Relaxed structures from a DFT study of an ordered alloy with Sn on 1 of 16 Si sites in Si (Fd-3m); neutral Si15Sn cell of symmetry F-43m, in tension along [111]

They can include metastable forms, forms that only their symmetry keeps from distorting, and reference structures, such as a clean host or a free molecule. Many lattices were held, and may come from another functional.

The crystal with its guest (Si15Sn), relaxed in r2SCAN with its tensile strain held at 1% and its other strains free:
{"group": "R3m", "cell": {"a": 7.78, "c": 19.28}, "sites": [["Si", "3a", 0, 0, 0.1312], ["Si", "3a", 0, 0, 0.5002], ["Si", "3a", 0, 0, 0.6245], ["Si", "9b", 0.0004, 0.5002, 0], ["Si", "9b", 0.0007, 0.5004, 0.1248], ["Si", "9b", 0.1667, 0.3334, 0.8337], ["Si", "9b", 0.1749, 0.3497, 0.956], ["Sn", "3a", 0, 0, 0.0006]]}

The crystal with its guest (Si15Sn), relaxed in r2SCAN with its tensile strain held at 2.5% and its other strains free:
{"group": "R3m", "cell": {"a": 7.762, "c": 19.566}, "sites": [["Si", "3a", 0, 0, 0.3758], ["Si", "3a", 0, 0, 0.4996], ["Si", "3a", 0, 0, 0.8689], ["Si", "9b", 0.0158, 0.5079, 0.3777], ["Si", "9b", 0.1668, 0.3336, 0.8327], ["Si", "9b", 0.167, 0.3339, 0.3332], ["Si", "9b", 0.1671, 0.3342, 0.2089], ["Sn", "3a", 0, 0, 0.9984]]}

The crystal with its guest (Si15Sn), relaxed in r2SCAN with its tensile strain held at 5% and its other strains free:
{"group": "R3m", "cell": {"a": 7.735, "c": 20.043}, "sites": [["Si", "3a", 0, 0, 0.131], ["Si", "3a", 0, 0, 0.5007], ["Si", "3a", 0, 0, 0.6239], ["Si", "9b", 0.0006, 0.5003, 0.5011], ["Si", "9b", 0.0008, 0.5004, 0.124], ["Si", "9b", 0.0009, 0.5005, 0.0001], ["Si", "9b", 0.1741, 0.3481, 0.9552], ["Sn", "3a", 0, 0, 0.003]]}

The crystal with its guest (Si15Sn), relaxed in r2SCAN with its tensile strain held at 7.5% and its other strains free:
{"group": "R3m", "cell": {"a": 7.712, "c": 20.52}, "sites": [["Si", "3a", 0, 0, 0.131], ["Si", "3a", 0, 0, 0.5009], ["Si", "3a", 0, 0, 0.6236], ["Si", "9b", 0.0009, 0.5005, 0.1238], ["Si", "9b", 0.001, 0.5005, 0.5015], ["Si", "9b", 0.0011, 0.5006, 0], ["Si", "9b", 0.1738, 0.3475, 0.9549], ["Sn", "3a", 0, 0, 0.0042]]}

The crystal with its guest (Si15Sn), relaxed in r2SCAN with its tensile strain held at 10% and its other strains free:
{"group": "R3m", "cell": {"a": 7.694, "c": 20.998}, "sites": [["Si", "3a", 0, 0, 0.1311], ["Si", "3a", 0, 0, 0.5008], ["Si", "3a", 0, 0, 0.6234], ["Si", "9b", 0.0009, 0.5005, 0.1238], ["Si", "9b", 0.0014, 0.5007, 0.5016], ["Si", "9b", 0.0014, 0.5007, 0.9997], ["Si", "9b", 0.1734, 0.3468, 0.9546], ["Sn", "3a", 0, 0, 0.0052]]}

The crystal with its guest (Si15Sn), relaxed in r2SCAN with its tensile strain held at 12.5% and its other strains free:
{"group": "R3m", "cell": {"a": 7.679, "c": 21.475}, "sites": [["Si", "3a", 0, 0, 0.1313], ["Si", "3a", 0, 0, 0.5008], ["Si", "3a", 0, 0, 0.6234], ["Si", "9b", 0.0009, 0.5004, 0.124], ["Si", "9b", 0.0016, 0.5008, 0.9992], ["Si", "9b", 0.0018, 0.5009, 0.5018], ["Si", "9b", 0.1731, 0.3461, 0.9545], ["Sn", "3a", 0, 0, 0.0059]]}

The crystal with its guest (Si15Sn), relaxed in r2SCAN with its tensile strain held at 15% and its other strains free:
{"group": "R3m", "cell": {"a": 7.668, "c": 21.952}, "sites": [["Si", "3a", 0, 0, 0.3765], ["Si", "3a", 0, 0, 0.4993], ["Si", "3a", 0, 0, 0.8687], ["Si", "9b", 0.0124, 0.5062, 0.3789], ["Si", "9b", 0.1671, 0.3342, 0.2087], ["Si", "9b", 0.1676, 0.3351, 0.3349], ["Si", "9b", 0.1677, 0.3355, 0.8315], ["Sn", "3a", 0, 0, 0.9936]]}

The crystal with its guest (Si15Sn), relaxed in r2SCAN with its tensile strain held at 20% and its other strains free:
{"group": "R3m", "cell": {"a": 7.638, "c": 22.907}, "sites": [["Si", "3a", 0, 0, 0.132], ["Si", "3a", 0, 0, 0.5007], ["Si", "3a", 0, 0, 0.6231], ["Si", "9b", 0.0005, 0.5003, 0.1274], ["Si", "9b", 0.0016, 0.5008, 0.9959], ["Si", "9b", 0.0024, 0.5012, 0.502], ["Si", "9b", 0.1727, 0.3454, 0.9537], ["Sn", "3a", 0, 0, 0.0072]]}

The crystal with its guest (Si15Sn), relaxed in r2SCAN with its tensile strain held at 17.5% and its other strains free:
{"group": "R3m", "cell": {"a": 7.651, "c": 22.429}, "sites": [["Si", "3a", 0, 0, 0.1316], ["Si", "3a", 0, 0, 0.5008], ["Si", "3a", 0, 0, 0.6231], ["Si", "9b", 0.0007, 0.5003, 0.1261], ["Si", "9b", 0.0018, 0.5009, 0.9971], ["Si", "9b", 0.0023, 0.5011, 0.5021], ["Si", "9b", 0.1727, 0.3454, 0.954], ["Sn", "3a", 0, 0, 0.0068]]}

The crystal with its guest (Si15Sn), relaxed in r2SCAN with its tensile strain held at 22.5% and its other strains free:
{"group": "R3m", "cell": {"a": 7.629, "c": 23.384}, "sites": [["Si", "3a", 0, 0, 0.1336], ["Si", "3a", 0, 0, 0.5037], ["Si", "3a", 0, 0, 0.6199], ["Si", "9b", 0.0003, 0.5002, 0.1327], ["Si", "9b", 0.0015, 0.5008, 0.9909], ["Si", "9b", 0.0016, 0.5008, 0.5043], ["Si", "9b", 0.1719, 0.3438, 0.9509], ["Sn", "3a", 0, 0, 0.0064]]}

The crystal with its guest (Si15Sn), relaxed in PBEsol with its tensile strain held at 1% and its other strains free:
{"group": "R3m", "cell": {"a": 7.769, "c": 19.257}, "sites": [["Si", "3a", 0, 0, 0.1312], ["Si", "3a", 0, 0, 0.5002], ["Si", "3a", 0, 0, 0.6245], ["Si", "9b", 0.0001, 0.5001, 0.0001], ["Si", "9b", 0.0002, 0.5001, 0.5003], ["Si", "9b", 0.0007, 0.5004, 0.1248], ["Si", "9b", 0.1749, 0.3499, 0.9559], ["Sn", "3a", 0, 0, 0.0006]]}

The crystal with its guest (Si15Sn), relaxed in PBEsol with its tensile strain held at 2.5% and its other strains free:
{"group": "R3m", "cell": {"a": 7.749, "c": 19.543}, "sites": [["Si", "3a", 0, 0, 0.1313], ["Si", "3a", 0, 0, 0.5005], ["Si", "3a", 0, 0, 0.6242], ["Si", "9b", 0.0004, 0.5002, 0.0002], ["Si", "9b", 0.0007, 0.5003, 0.5007], ["Si", "9b", 0.0009, 0.5004, 0.1243], ["Si", "9b", 0.1745, 0.3491, 0.9556], ["Sn", "3a", 0, 0, 0.0019]]}

The crystal with its guest (Si15Sn), relaxed in PBEsol with its tensile strain held at 5% and its other strains free:
{"group": "R3m", "cell": {"a": 7.716, "c": 20.02}, "sites": [["Si", "3a", 0, 0, 0.1315], ["Si", "3a", 0, 0, 0.5009], ["Si", "3a", 0, 0, 0.6237], ["Si", "9b", 0.0008, 0.5004, 0.0002], ["Si", "9b", 0.001, 0.5005, 0.1237], ["Si", "9b", 0.0015, 0.5008, 0.5012], ["Si", "9b", 0.1739, 0.3478, 0.955], ["Sn", "3a", 0, 0, 0.0036]]}

The crystal with its guest (Si15Sn), relaxed in PBEsol with its tensile strain held at 7.5% and its other strains free:
{"group": "R3m", "cell": {"a": 7.688, "c": 20.496}, "sites": [["Si", "3a", 0, 0, 0.3765], ["Si", "3a", 0, 0, 0.4989], ["Si", "3a", 0, 0, 0.8687], ["Si", "9b", 0.0138, 0.5069, 0.3787], ["Si", "9b", 0.1672, 0.3344, 0.3331], ["Si", "9b", 0.1672, 0.3345, 0.21], ["Si", "9b", 0.1677, 0.3354, 0.8318], ["Sn", "3a", 0, 0, 0.9951]]}

The crystal with its guest (Si15Sn), relaxed in PBEsol with its tensile strain held at 10% and its other strains free:
{"group": "R3m", "cell": {"a": 7.661, "c": 20.973}, "sites": [["Si", "3a", 0, 0, 0.3768], ["Si", "3a", 0, 0, 0.4988], ["Si", "3a", 0, 0, 0.8684], ["Si", "9b", 0.0133, 0.5067, 0.379], ["Si", "9b", 0.1672, 0.3345, 0.2102], ["Si", "9b", 0.1673, 0.3345, 0.3333], ["Si", "9b", 0.168, 0.3361, 0.8314], ["Sn", "3a", 0, 0, 0.9941]]}

The crystal with its guest (Si15Sn), relaxed in PBEsol with its tensile strain held at 12.5% and its other strains free:
{"group": "R3m", "cell": {"a": 7.639, "c": 21.45}, "sites": [["Si", "3a", 0, 0, 0.1317], ["Si", "3a", 0, 0, 0.5013], ["Si", "3a", 0, 0, 0.6231], ["Si", "9b", 0.0012, 0.5006, 0.1232], ["Si", "9b", 0.0013, 0.5006, 0.9997], ["Si", "9b", 0.0033, 0.5016, 0.5022], ["Si", "9b", 0.1732, 0.3464, 0.954], ["Sn", "3a", 0, 0, 0.0068]]}

The crystal with its guest (Si15Sn), relaxed in PBEsol with its tensile strain held at 15% and its other strains free:
{"group": "R3m", "cell": {"a": 7.618, "c": 21.926}, "sites": [["Si", "3a", 0, 0, 0.1317], ["Si", "3a", 0, 0, 0.5012], ["Si", "3a", 0, 0, 0.6229], ["Si", "9b", 0.0011, 0.5005, 0.1238], ["Si", "9b", 0.0014, 0.5007, 0.9993], ["Si", "9b", 0.0036, 0.5018, 0.5022], ["Si", "9b", 0.1731, 0.3461, 0.9536], ["Sn", "3a", 0, 0, 0.0074]]}

The crystal with its guest (Si15Sn), relaxed in PBEsol with its tensile strain held at 20% and its other strains free:
{"group": "R3m", "cell": {"a": 7.581, "c": 22.88}, "sites": [["Si", "3a", 0, 0, 0.3778], ["Si", "3a", 0, 0, 0.4985], ["Si", "3a", 0, 0, 0.8679], ["Si", "9b", 0.0128, 0.5064, 0.3807], ["Si", "9b", 0.1669, 0.3339, 0.3362], ["Si", "9b", 0.1674, 0.3347, 0.2067], ["Si", "9b", 0.1684, 0.3367, 0.831], ["Sn", "3a", 0, 0, 0.9921]]}

The crystal with its guest (Si15Sn), relaxed in PBEsol with its tensile strain held at 17.5% and its other strains free:
{"group": "R3m", "cell": {"a": 7.597, "c": 22.403}, "sites": [["Si", "3a", 0, 0, 0.1319], ["Si", "3a", 0, 0, 0.5016], ["Si", "3a", 0, 0, 0.6223], ["Si", "9b", 0.0011, 0.5006, 0.1252], ["Si", "9b", 0.0012, 0.5006, 0.9982], ["Si", "9b", 0.0036, 0.5018, 0.5025], ["Si", "9b", 0.173, 0.346, 0.953], ["Sn", "3a", 0, 0, 0.0078]]}

The crystal with its guest (Si15Sn), relaxed in PBEsol with its tensile strain held at 22.5% and its other strains free:
{"group": "R3m", "cell": {"a": 7.576, "c": 23.356}, "sites": [["Si", "3a", 0, 0, 0.3806], ["Si", "3a", 0, 0, 0.4958], ["Si", "3a", 0, 0, 0.8666], ["Si", "9b", 0.0117, 0.5059, 0.383], ["Si", "9b", 0.167, 0.334, 0.3404], ["Si", "9b", 0.1672, 0.3343, 0.2024], ["Si", "9b", 0.168, 0.3359, 0.829], ["Sn", "3a", 0, 0, 0.9926]]}

The crystal with its guest (Si15Sn), relaxed in RPBE with its tensile strain held at 1% and its other strains free:
{"group": "R3m", "cell": {"a": 7.868, "c": 19.498}, "sites": [["Si", "3a", 0, 0, 0.1313], ["Si", "3a", 0, 0, 0.5002], ["Si", "3a", 0, 0, 0.6245], ["Si", "9b", 0.0005, 0.5003, 0], ["Si", "9b", 0.0008, 0.5004, 0.1248], ["Si", "9b", 0.1668, 0.3336, 0.8337], ["Si", "9b", 0.1751, 0.3501, 0.9559], ["Sn", "3a", 0, 0, 0.0006]]}

The crystal with its guest (Si15Sn), relaxed in RPBE with its tensile strain held at 2.5% and its other strains free:
{"group": "R3m", "cell": {"a": 7.851, "c": 19.787}, "sites": [["Si", "3a", 0, 0, 0.3758], ["Si", "3a", 0, 0, 0.4996], ["Si", "3a", 0, 0, 0.8688], ["Si", "9b", 0.0162, 0.5081, 0.3777], ["Si", "9b", 0.1667, 0.3334, 0.8327], ["Si", "9b", 0.167, 0.3341, 0.3333], ["Si", "9b", 0.1671, 0.3342, 0.2088], ["Sn", "3a", 0, 0, 0.9985]]}

The crystal with its guest (Si15Sn), relaxed in RPBE with its tensile strain held at 5% and its other strains free:
{"group": "R3m", "cell": {"a": 7.825, "c": 20.27}, "sites": [["Si", "3a", 0, 0, 0.1312], ["Si", "3a", 0, 0, 0.5007], ["Si", "3a", 0, 0, 0.6239], ["Si", "9b", 0.0005, 0.5002, 0.5011], ["Si", "9b", 0.0009, 0.5005, 0.1241], ["Si", "9b", 0.001, 0.5005, 0.0001], ["Si", "9b", 0.1744, 0.3487, 0.9552], ["Sn", "3a", 0, 0, 0.0028]]}

The crystal with its guest (Si15Sn), relaxed in RPBE with its tensile strain held at 7.5% and its other strains free:
{"group": "R3m", "cell": {"a": 7.805, "c": 20.753}, "sites": [["Si", "3a", 0, 0, 0.3763], ["Si", "3a", 0, 0, 0.4992], ["Si", "3a", 0, 0, 0.8689], ["Si", "9b", 0.0147, 0.5074, 0.3785], ["Si", "9b", 0.167, 0.3341, 0.8319], ["Si", "9b", 0.1671, 0.3343, 0.2094], ["Si", "9b", 0.1673, 0.3346, 0.3334], ["Sn", "3a", 0, 0, 0.9961]]}

The crystal with its guest (Si15Sn), relaxed in RPBE with its tensile strain held at 10% and its other strains free:
{"group": "R3m", "cell": {"a": 7.788, "c": 21.235}, "sites": [["Si", "3a", 0, 0, 0.1312], ["Si", "3a", 0, 0, 0.5009], ["Si", "3a", 0, 0, 0.6236], ["Si", "9b", 0.001, 0.5005, 0.1239], ["Si", "9b", 0.0012, 0.5006, 0.5017], ["Si", "9b", 0.0014, 0.5007, 0.9996], ["Si", "9b", 0.1738, 0.3475, 0.9547], ["Sn", "3a", 0, 0, 0.0048]]}

The crystal with its guest (Si15Sn), relaxed in RPBE with its tensile strain held at 12.5% and its other strains free:
{"group": "R3m", "cell": {"a": 7.775, "c": 21.718}, "sites": [["Si", "3a", 0, 0, 0.1312], ["Si", "3a", 0, 0, 0.5008], ["Si", "3a", 0, 0, 0.6235], ["Si", "9b", 0.001, 0.5005, 0.1242], ["Si", "9b", 0.0015, 0.5007, 0.5018], ["Si", "9b", 0.0016, 0.5008, 0.9991], ["Si", "9b", 0.1735, 0.3471, 0.9545], ["Sn", "3a", 0, 0, 0.0054]]}

The crystal with its guest (Si15Sn), relaxed in RPBE with its tensile strain held at 15% and its other strains free:
{"group": "R3m", "cell": {"a": 7.762, "c": 22.201}, "sites": [["Si", "3a", 0, 0, 0.1314], ["Si", "3a", 0, 0, 0.5007], ["Si", "3a", 0, 0, 0.6235], ["Si", "9b", 0.0009, 0.5004, 0.1251], ["Si", "9b", 0.0017, 0.5009, 0.9984], ["Si", "9b", 0.0018, 0.5009, 0.5017], ["Si", "9b", 0.1734, 0.3468, 0.9543], ["Sn", "3a", 0, 0, 0.0059]]}

The crystal with its guest (Si15Sn), relaxed in RPBE with its tensile strain held at 20% and its other strains free:
{"group": "R3m", "cell": {"a": 7.726, "c": 23.166}, "sites": [["Si", "3a", 0, 0, 0.3778], ["Si", "3a", 0, 0, 0.4984], ["Si", "3a", 0, 0, 0.8676], ["Si", "9b", 0.0134, 0.5067, 0.3806], ["Si", "9b", 0.167, 0.334, 0.2045], ["Si", "9b", 0.1674, 0.3347, 0.3384], ["Si", "9b", 0.1677, 0.3355, 0.8307], ["Sn", "3a", 0, 0, 0.9935]]}

The crystal with its guest (Si15Sn), relaxed in RPBE with its tensile strain held at 18.75% and its other strains free:
{"group": "R3m", "cell": {"a": 7.744, "c": 22.925}, "sites": [["Si", "3a", 0, 0, 0.1319], ["Si", "3a", 0, 0, 0.5009], ["Si", "3a", 0, 0, 0.6229], ["Si", "9b", 0.0007, 0.5003, 0.1273], ["Si", "9b", 0.0016, 0.5008, 0.9963], ["Si", "9b", 0.0017, 0.5009, 0.502], ["Si", "9b", 0.1732, 0.3464, 0.9536], ["Sn", "3a", 0, 0, 0.0063]]}

The crystal with its guest (Si15Sn), relaxed in RPBE with its tensile strain held at 17.5% and its other strains free:
{"group": "R3m", "cell": {"a": 7.747, "c": 22.683}, "sites": [["Si", "3a", 0, 0, 0.1317], ["Si", "3a", 0, 0, 0.5011], ["Si", "3a", 0, 0, 0.623], ["Si", "9b", 0.0008, 0.5004, 0.1267], ["Si", "9b", 0.0017, 0.5008, 0.9968], ["Si", "9b", 0.0018, 0.5009, 0.5022], ["Si", "9b", 0.1733, 0.3465, 0.9537], ["Sn", "3a", 0, 0, 0.0063]]}
